ZrTi3B4 (Pmm2)

This crystal was modelled from ZrTa3B4 (Pmm2; itself a constructed crystal) by replacing Ta by Ti.

We optimised the atoms and lattice with plane-wave r2SCAN in our DFT code, keeping the symmetry. We then ran the hybrid HSE06 (our DFT code) on the result. For comparison we relaxed it with PBEsol (our DFT code).

Computing times, on virtual CPUs of a shared AMD EPYC server
Method | k-points | One run
r2SCAN (our DFT code) | 12×11×4 | 72 s on 1 CPU
PBEsol (our DFT code) | 12×11×4 | 40 s on 1 CPU
LAK (VASP) | 12×11×4 | not given
HSE06 (our DFT code) | 10×9×3 | 82 s on 2 CPUs
One run is the wall time to compute the 8-atom cell from scratch, at fixed geometry with those k-points, plus any analysis of its bands, orbitals and charges, which differs between methods.

The resistivity is only the part that phonons cause in a perfect, ordered crystal, by the Boltzmann equation with harmonic phonons and no thermal expansion. In tests, half of 74 compounds measured 1.1 to 2 times r2SCAN's value, or 1.2 to 2.1 times PBEsol's, in part from their defects. A quarter measured more, carbides often several times as much, and a few about a third less than was computed. The mean over directions is the inverse of the mean conductivity, and is near a polycrystal's value. HSE06 tends to make a metal's bands too wide and its moments too large, so a GGA is often nearer to measurement. The density of states is a broadened average over interpolated bands, and can be 20% or more from the value at the Fermi level itself.

The crystal is orthorhombic (Pmm2). Its primitive cell in extended XYZ format, in Å:
8
Lattice="3.0962 0 0 0 3.348 0 0 0 8.7755" pbc="T T T"
B 0 0 2.67
B 0 1.674 6.872
B 1.548 0 3.666
B 1.548 1.674 7.807
Zr 0 0 8.768
Ti 0 1.674 4.372
Ti 1.548 0 6.162
Ti 1.548 1.674 1.974

Property | Method and value
Formation energy (eV/atom) | r2SCAN gives −0.822, PBEsol gives −0.817
Volume per atom (Å³) | r2SCAN gives 11.37, PBEsol gives 11.13
Resistivity from phonons at 300 K (mean over directions), in μΩ cm | r2SCAN gives 29.7, PBEsol gives 27.4
Bulk modulus (GPa) | PBEsol gives 201
Density of states at E_F (states/eV per atom) | r2SCAN gives 0.62, HSE06 gives 0.44, PBEsol gives 0.69
Shear modulus (GPa) | PBEsol gives 168

It has no band gap in r2SCAN, and the states at the Fermi level are mainly Ti d and Zr d. It has none in HSE06 either.

At 0 K, r2SCAN finds no imaginary vibration in a supercell of 256 atoms.